Relaxed point defects in BiSbTe3 (R3m)

Each is one defect in a periodic cell, named by the atoms that it adds and removes. Nearby atoms may have rearranged, and its site needn't be the most stable one. Unless it was free, the lattice is the bulk crystal's, which may come from another functional.

One Bi vacancy (Bi11Sb12Te36), relaxed in r2SCAN+rVV10:
59
Lattice="6.5068 -11.2701 0 -4.3378 20.0356 10.417 -13.0135 -7.5134 0" pbc="T T T"
Bi -6.503 -11.266 0.027
Bi -2.164 -11.275 0.01
Bi -4.341 -7.504 0.012
Bi -6.522 -3.764 0.013
Bi -4.434 -15.097 0.14
Bi 2.283 -11.315 0.128
Bi -8.788 -7.558 0.141
Bi 4.428 -7.568 0.126
Bi -2.153 -3.633 0.13
Bi 2.163 -3.647 0.126
Te -2.151 -8.754 1.737
Te -8.666 -12.514 1.791
Te -4.329 -12.509 1.762
Te -6.493 -8.763 1.762
Te 2.184 -8.766 1.791
Te -10.915 -8.724 1.779
Te -13.015 -5.084 1.782
Te -8.7 -5.021 1.8
Te -4.355 -5.011 1.759
Te 0.006 -4.993 1.791
Te -6.517 -1.264 1.757
Te -2.081 -1.2 1.772
Te -4.326 -2.495 4.721
Te 0.01 5.005 4.724
Te -2.167 8.776 4.726
Te -6.507 -6.263 4.77
Te -8.678 -2.504 4.77
Te 0.011 -2.506 4.754
Te -10.863 1.241 4.754
Te -6.53 1.249 4.778
Te -2.166 1.262 4.754
Te 2.182 1.261 4.775
Te -8.691 4.992 4.778
Te -4.338 5.01 4.754
Sb -6.486 -3.744 6.409
Sb -8.701 -0.012 6.446
Sb -4.329 0.011 6.403
Sb 0.105 0.062 6.432
Sb -10.866 3.744 6.445
Sb -2.215 3.765 6.382
Sb -8.662 7.52 6.401
Sb -4.353 7.469 6.384
Sb -0.03 7.496 6.357
Sb -6.641 3.679 6.532
Sb 2.196 3.842 6.512
Sb -2.079 11.249 6.515
Te -4.338 2.498 8.348
Te -6.515 6.266 8.349
Te -8.716 2.482 8.35
Te -15.167 6.271 8.351
Te -10.849 6.256 8.358
Te -2.179 6.257 8.383
Te 2.156 6.289 8.357
Te -13.021 10.018 8.358
Te -8.684 10.014 8.37
Te -4.328 10.027 8.371
Te 0.018 9.993 8.357
Te -6.496 13.778 8.37
Bi -4.317 12.536 10.401

One Sb vacancy (Bi12Sb11Te36), relaxed in r2SCAN+rVV10:
59
Lattice="6.5068 -11.2701 0 -4.3378 20.0356 10.417 -13.0135 -7.5134 0" pbc="T T T"
Bi -6.507 -3.755 0.036
Bi -4.346 -15.029 0.067
Bi -8.683 -7.516 0.065
Bi 0.015 -7.501 0.071
Bi 4.348 -7.484 0.105
Bi 2.198 -3.758 0.101
Bi -0.076 -0.041 0.054
Te -8.643 -12.5 1.788
Te -4.331 -12.499 1.759
Te -10.846 -8.759 1.815
Te -6.486 -8.768 1.759
Te -2.181 -8.77 1.768
Te 2.143 -8.772 1.8
Te -13.01 -5.01 1.816
Te -8.66 -4.997 1.799
Te -4.331 -5.01 1.759
Te -0.021 -5.024 1.799
Te -2.191 -1.263 1.762
Te -6.507 -1.242 1.759
Te -4.283 -2.47 4.75
Te -6.477 -6.243 4.789
Te -8.649 -2.484 4.789
Te -0.001 -2.495 4.794
Te -10.866 1.242 4.801
Te -6.536 1.253 4.767
Te -2.162 1.251 4.794
Te 2.175 1.26 4.798
Te -8.692 4.987 4.766
Te -4.342 5.008 4.754
Te -0.007 4.972 4.771
Te -2.208 8.782 4.771
Sb -4.238 0.059 6.339
Sb -8.578 7.574 6.343
Sb -8.672 -0.001 6.435
Sb -2.168 3.669 6.359
Sb 2.169 3.655 6.369
Sb -10.844 3.763 6.434
Sb -6.516 3.754 6.425
Sb -4.418 7.565 6.359
Sb -2.261 11.326 6.368
Sb -6.481 -3.741 6.462
Sb -0.017 7.51 6.514
Te -8.659 2.517 8.387
Te -4.355 2.504 8.384
Te -10.865 6.236 8.409
Te -6.518 6.251 8.382
Te -2.164 6.267 8.405
Te 2.168 6.292 8.396
Te -13.049 10.016 8.411
Te -8.653 10.033 8.366
Te -4.363 10.028 8.362
Te 0.023 10.006 8.396
Te -6.513 13.752 8.363
Te -2.162 13.779 8.371
Bi -10.745 8.824 10.338
Bi -6.498 8.782 10.416
Bi -2.248 8.802 10.35
Bi -8.659 12.525 10.416
Bi -6.515 16.196 10.35

One Te vacancy (Bi10Sb10Te29, charge +2), relaxed in r2SCAN+rVV10:
49
Lattice="10.8446 -3.7567 0 -4.3378 2.5045 -10.417 0 15.0267 0" pbc="T T T"
Bi 4.367 2.485 -10.413
Bi -2.179 6.305 -10.365
Bi 0.001 10.022 -10.414
Bi 2.188 13.775 -10.395
Bi 0.085 2.521 -10.294
Bi 2.129 6.233 -10.338
Bi 6.505 6.205 -10.337
Bi 4.316 10.094 -10.28
Bi -2.237 13.704 -10.327
Te -2.188 16.257 -8.675
Te 2.183 1.24 -8.602
Te 6.517 1.226 -8.619
Te -0.039 5.003 -8.563
Te 4.32 4.985 -8.617
Te -2.167 8.788 -8.612
Te 2.141 8.788 -8.614
Te 6.447 8.766 -8.579
Te -0.02 12.53 -8.639
Te 4.314 12.58 -8.59
Te 4.355 -0.035 -5.68
Te 6.571 3.795 -5.652
Te 4.323 7.463 -5.725
Te 2.189 11.217 -5.749
Te -2.153 11.293 -5.702
Te 6.504 11.263 -5.659
Te 0.027 15.016 -5.688
Te 2.237 3.705 -5.65
Te -0.003 7.525 -5.649
Sb 0.021 10.077 -4.067
Sb 2.143 13.711 -4.114
Sb 4.434 2.521 -4.009
Sb 2.165 6.256 -3.976
Sb 6.471 6.342 -4.031
Sb 4.316 9.943 -4.047
Sb 8.689 10.028 -3.998
Sb 6.356 -1.384 -3.922
Sb 0.22 2.405 -3.93
Sb 8.67 2.78 -3.876
Te 2.132 1.27 -2.131
Te 8.686 5.012 -2.08
Te 2.187 8.77 -2.078
Te 6.51 8.762 -2.062
Te 0.017 12.517 -2.072
Te 4.366 12.547 -2.136
Te 8.666 -2.52 -2.022
Te 6.486 1.253 -1.99
Te 0.031 5.02 -1.988
Te 4.353 5.005 -2.046
Bi 10.837 11.263 -0.001

One Te vacancy (Bi10Sb10Te29), relaxed in r2SCAN+rVV10:
49
Lattice="10.8446 -3.7567 0 -4.3378 2.5045 -10.417 0 15.0267 0" pbc="T T T"
Bi 4.203 2.351 -10.4
Bi 6.494 6.24 -10.352
Bi 4.33 10.047 -10.387
Bi -2.174 13.771 -10.37
Bi 6.488 13.763 -10.354
Bi 2.165 6.225 -10.343
Bi -2.186 6.276 -10.33
Bi 0.038 10.069 -10.324
Bi 2.214 14.134 -10.318
Te -0.006 4.922 -8.674
Te 4.289 4.89 -8.65
Te 0.056 12.622 -8.652
Te 4.255 12.587 -8.654
Te -2.146 16.3 -8.653
Te 6.445 1.251 -8.626
Te -2.167 8.791 -8.593
Te 2.176 8.758 -8.602
Te 6.485 8.783 -8.612
Te 4.353 0.003 -5.723
Te -2.121 3.726 -5.679
Te -2.153 11.213 -5.661
Te 2.171 11.233 -5.683
Te 6.545 11.223 -5.73
Te 0.113 15.036 -5.745
Te 2.151 3.76 -5.592
Te 6.531 3.769 -5.626
Te 0.035 7.497 -5.633
Te 4.335 7.458 -5.646
Sb 6.522 -1.288 -4.054
Sb 4.333 9.986 -4.062
Sb 8.704 9.977 -4.072
Sb 2.204 13.762 -4.063
Sb -0.009 2.486 -4.023
Sb 4.377 2.528 -3.99
Sb 8.661 2.542 -4.017
Sb -0.02 10.024 -3.951
Sb 2.117 6.256 -3.879
Sb 6.458 6.355 -3.862
Te 8.677 -2.553 -2.074
Te 6.525 1.241 -2.057
Te 4.346 12.479 -2.091
Te 2.208 1.231 -1.967
Te 4.346 5.007 -2.002
Te 8.685 4.998 -2.011
Te 2.172 8.759 -1.996
Te 6.541 8.835 -2.031
Te 0.009 12.53 -2.036
Te -0.047 4.959 -1.946
Bi 4.314 -0.05 -0.152

One Te vacancy (Bi10Sb10Te29, charge +1, atomic moments summing to 0.6 μB), relaxed in r2SCAN+rVV10:
49
Lattice="10.8446 -3.7567 0 -4.3378 2.5045 -10.417 0 15.0267 0" pbc="T T T"
Bi 4.36 9.997 -10.351
Bi -2.175 13.783 -10.366
Bi 6.461 13.767 -10.356
Bi 2.172 6.236 -10.349
Bi -2.157 6.282 -10.3
Bi 6.526 6.281 -10.331
Bi 0.012 10.011 -10.313
Te 6.455 1.262 -8.618
Te 0.005 4.946 -8.644
Te 4.321 4.943 -8.638
Te 2.167 8.746 -8.588
Te -2.181 8.792 -8.56
Te 6.51 8.799 -8.57
Te 4.254 12.549 -8.644
Te 0.018 12.574 -8.635
Te -2.175 16.319 -8.646
Te 4.336 0.023 -5.705
Te -2.137 3.748 -5.689
Te 4.354 7.478 -5.665
Te -2.156 11.215 -5.662
Te 2.174 11.234 -5.674
Te 6.529 11.247 -5.714
Te 0.047 15.011 -5.743
Te 2.171 3.779 -5.61
Te 6.533 3.751 -5.647
Te 0.03 7.506 -5.636
Sb -0.043 2.472 -4.06
Sb 8.702 10.005 -4.055
Sb 6.502 -1.259 -4.02
Sb 4.344 2.526 -3.986
Sb 8.671 2.526 -4.005
Sb 2.196 6.305 -3.96
Sb 6.502 6.27 -3.953
Sb 4.344 10.042 -4.046
Sb 2.186 13.747 -4.047
Sb -0.011 10.019 -3.94
Te 8.687 -2.518 -2.089
Te 6.516 1.255 -2.053
Te 4.318 12.509 -2.106
Te 2.203 1.235 -1.953
Te 4.335 5.006 -1.996
Te 8.684 5.002 -2.013
Te 2.17 8.764 -1.991
Te 6.524 8.799 -1.991
Te -0.004 12.535 -2.03
Te -0.036 4.969 -1.934
Bi 4.263 0.002 -0.115
Bi 8.7 0.005 -0.063
Bi 6.514 11.257 -0.057

One Te vacancy (Bi10Sb10Te29, charge +2), relaxed in HSE06:
49
Lattice="10.8446 -3.7567 0 -4.3378 2.5045 -10.417 0 15.0267 0" pbc="T T T"
Bi 2.138 6.219 -10.359
Bi 6.513 6.19 -10.36
Bi -2.19 6.315 -10.38
Bi 0.103 2.528 -10.299
Bi 4.313 10.099 -10.29
Bi -2.241 13.7 -10.329
Te 6.489 1.228 -8.685
Te 4.329 4.989 -8.654
Te 2.149 8.783 -8.651
Te -0.018 12.529 -8.675
Te -2.182 16.248 -8.739
Te 2.182 1.236 -8.644
Te -0.024 5.017 -8.621
Te -2.165 8.788 -8.642
Te 6.453 8.765 -8.626
Te 4.306 12.567 -8.624
Te 4.326 7.473 -5.677
Te 2.176 11.215 -5.706
Te -2.159 11.29 -5.652
Te 4.338 -0.046 -5.645
Te 2.264 3.718 -5.59
Te 6.556 3.811 -5.61
Te 0.004 7.548 -5.596
Te 6.495 11.249 -5.611
Te 0.042 14.997 -5.648
Sb 2.139 13.702 -4.102
Sb 4.443 2.522 -3.988
Sb 6.464 6.352 -4.011
Sb 4.309 9.943 -4.023
Sb 8.691 10.025 -3.973
Sb 0.016 10.091 -4.041
Sb 6.303 -1.409 -3.906
Sb 0.271 2.379 -3.915
Sb 8.669 2.818 -3.866
Sb 2.169 6.274 -3.939
Te 2.128 1.269 -2.136
Te 4.352 5.005 -2.052
Te 8.68 4.992 -2.093
Te 2.196 8.775 -2.081
Te 6.507 8.758 -2.074
Te 0.016 12.52 -2.078
Te 4.372 12.549 -2.145
Te 8.668 -2.523 -2.031
Te 6.485 1.256 -1.994
Te 0.04 5.019 -1.991
Bi 8.697 -0.012 -0.024
Bi 4.34 7.519 -0.007
Bi 6.532 11.273 -0.004
Bi 10.822 11.261 -0.018

One Te vacancy (Bi10Sb10Te29), relaxed in HSE06:
49
Lattice="10.8446 -3.7567 0 -4.3378 2.5045 -10.417 0 15.0267 0" pbc="T T T"
Bi 0.065 2.545 -10.352
Bi 4.348 2.529 -10.389
Bi -2.209 6.298 -10.37
Bi 2.136 6.27 -10.354
Bi 6.507 6.255 -10.383
Bi 2.225 13.749 -10.401
Bi 6.443 13.758 -10.403
Te -2.147 16.27 -8.777
Te 2.139 1.288 -8.662
Te -2.179 8.797 -8.66
Te 2.17 8.805 -8.684
Te 6.508 8.791 -8.72
Te -0.021 12.533 -8.696
Te 4.308 12.496 -8.705
Te 6.47 1.267 -8.643
Te -0.09 5.032 -8.617
Te 4.302 5.049 -8.643
Te 2.162 11.217 -5.655
Te 4.375 -0.014 -5.639
Te 2.225 3.744 -5.594
Te 6.577 3.737 -5.609
Te -0.054 7.467 -5.58
Te 4.35 7.494 -5.625
Te -2.174 11.274 -5.617
Te 6.529 11.351 -5.588
Te 0.048 15.029 -5.601
Sb 8.627 2.302 -4.111
Sb 2.177 13.695 -4.06
Sb 6.459 -1.199 -3.967
Sb 4.428 2.514 -3.998
Sb 2.17 6.269 -3.971
Sb 6.516 6.272 -3.967
Sb -0.047 9.98 -4.007
Sb 4.332 10.008 -3.995
Sb 8.691 10.073 -3.988
Sb 0.206 2.47 -3.844
Te 2.126 1.273 -2.128
Te 2.177 8.771 -2.074
Te 6.486 8.808 -2.059
Te 4.385 12.582 -2.124
Te 8.667 -2.47 -2.03
Te 6.525 1.294 -2.036
Te -0.005 5.02 -2.025
Te 4.331 5.008 -2.044
Te 8.632 4.955 -2.044
Te -0.006 12.555 -2.05
Bi 8.722 7.398 -0.149
Bi 2.204 11.256 -0.054
Bi 4.365 7.508 -0.001

Zn in place of one Sb atom (Bi10Sb9Te30Zn, charge +1), relaxed in r2SCAN+rVV10:
50
Lattice="10.8446 -3.7567 0 -4.3378 2.5045 -10.417 0 15.0267 0" pbc="T T T"
Bi 6.497 -1.232 -10.416
Bi 2.134 6.215 -10.366
Bi -2.179 6.314 -10.398
Bi 0.004 10.054 -10.378
Bi -2.149 13.757 -10.407
Bi 2.182 13.774 -10.38
Bi 0.045 2.477 -10.27
Bi 4.287 9.991 -10.299
Te 6.472 1.319 -8.724
Te 6.507 8.765 -8.665
Te 2.192 1.253 -8.554
Te -0.081 5.019 -8.582
Te 4.327 5.025 -8.644
Te -2.183 8.796 -8.645
Te 2.133 8.834 -8.574
Te -0.024 12.574 -8.612
Te 4.345 12.578 -8.629
Te -2.227 16.296 -8.645
Te -0.061 7.42 -5.674
Te 4.34 7.515 -5.686
Te -2.145 11.243 -5.716
Te 2.212 11.222 -5.71
Te 0.059 14.975 -5.675
Te 2.231 3.717 -5.649
Te 6.529 3.882 -5.646
Te 6.546 11.233 -5.625
Te 5.131 -0.035 -5.514
Te 7.961 0.054 -5.53
Sb -0.014 9.919 -4.077
Sb 8.679 9.983 -4.086
Sb 4.477 2.595 -3.972
Sb 2.156 6.233 -4.004
Sb 6.493 6.351 -3.997
Sb 4.368 9.973 -4.007
Sb 2.137 13.552 -3.968
Sb 0.16 2.365 -3.926
Sb 8.536 2.551 -3.902
Zn 6.527 -1.826 -3.805
Te 8.594 -2.446 -2.101
Te 2.14 1.275 -2.132
Te -0.02 5.007 -2.058
Te 4.363 5.072 -2.058
Te 2.178 8.768 -2.052
Te 0.107 12.532 -2.137
Te 4.411 12.577 -2.077
Te 8.698 5.092 -2.038
Te 6.528 8.818 -2.029
Te 6.437 1.342 -1.938
Bi 8.657 0.024 -0.011
Bi -0.002 7.502 -0.013

Zn in place of one Sb atom (Bi19Sb18Te57Zn, charge -1), relaxed in r2SCAN+rVV10:
95
Lattice="-4.3378 10.0178 -10.417 -15.1825 3.7567 0 -4.3378 12.5223 10.417" pbc="T T T"
Bi -4.344 10.011 -10.394
Te -17.354 12.506 -8.654
Te -8.688 12.527 -8.671
Te -13.014 12.525 -8.644
Te -8.664 7.526 -5.617
Te -4.328 7.525 -5.582
Te -15.186 11.282 -5.622
Te -10.831 11.273 -5.616
Te -6.524 11.285 -5.613
Te -17.33 15.041 -5.632
Te -13.021 15.023 -5.6
Te -8.665 15.022 -5.615
Te -19.517 18.785 -5.627
Zn -4.335 10.053 -4.845
Sb -10.831 6.277 -3.967
Sb -12.995 10.035 -3.974
Sb -10.832 13.786 -3.976
Sb -17.367 17.527 -3.952
Sb -13.014 17.539 -3.974
Sb -8.668 17.536 -3.978
Sb -6.486 6.309 -3.941
Sb -8.634 10.022 -3.946
Sb -17.333 10.068 -3.939
Sb -15.196 13.765 -3.943
Sb -6.47 13.765 -3.948
Te -19.513 16.218 -2.054
Te -13.012 5.015 -2.019
Te -8.684 5 -2.037
Te -4.334 5.015 -2.015
Te -15.17 8.759 -2.017
Te -10.859 8.775 -2.028
Te -6.447 8.798 -2.046
Te -17.382 12.549 -2.033
Te -13.007 12.529 -2.018
Te -8.672 12.519 -2.021
Te -15.182 16.28 -2.019
Te -10.844 16.282 -2.023
Te -6.51 16.282 -2.034
Te -17.346 20.046 -2.03
Te -13.012 20.041 -2.021
Te -8.678 20.038 -2.028
Bi -8.61 7.551 -0.058
Bi -19.532 18.69 -0.075
Bi -6.524 3.752 0.02
Bi -2.173 3.755 0.029
Bi -4.335 7.514 0.025
Bi -10.867 11.249 0.047
Bi -15.251 11.298 -0.044
Bi -6.514 11.275 0.025
Bi -17.37 15.014 0.007
Bi -13.028 15.016 0.035
Bi -8.687 15.015 0.018
Bi -15.202 18.777 0.029
Bi -10.851 18.776 0.022
Bi -21.681 22.518 0.029
Bi -17.385 22.532 0.041
Bi -13.03 22.535 0.022
Bi -10.859 3.782 0.06
Bi -13.002 7.515 0.07
Te -6.501 6.274 1.742
Te -17.368 17.526 1.745
Te -19.522 21.246 1.734
Te -15.189 6.255 1.771
Te -10.807 6.281 1.779
Te -17.344 10.019 1.76
Te -13.031 10.03 1.763
Te -8.657 10.014 1.753
Te -4.334 10.019 1.766
Te -15.19 13.767 1.755
Te -10.842 13.772 1.767
Te -6.496 13.776 1.751
Te -13.013 17.532 1.763
Te -8.676 17.516 1.751
Te -15.188 21.289 1.765
Te -10.843 21.286 1.761
Te -10.857 8.77 4.807
Te -6.507 8.774 4.792
Te -17.351 12.534 4.792
Te -13.009 12.527 4.788
Te -8.675 12.533 4.787
Te -19.517 16.288 4.793
Te -15.182 16.289 4.792
Te -10.837 16.302 4.801
Te -6.504 16.308 4.805
Te -17.353 20.047 4.793
Sb -15.172 11.29 6.442
Sb -10.829 11.276 6.438
Sb -6.494 11.285 6.449
Sb -12.99 15.043 6.443
Sb -8.667 15.049 6.443
Sb -19.517 18.807 6.447
Sb -17.339 15.048 6.455
Te -15.182 13.784 8.393
Te -10.844 13.78 8.392
Te -6.505 13.776 8.396
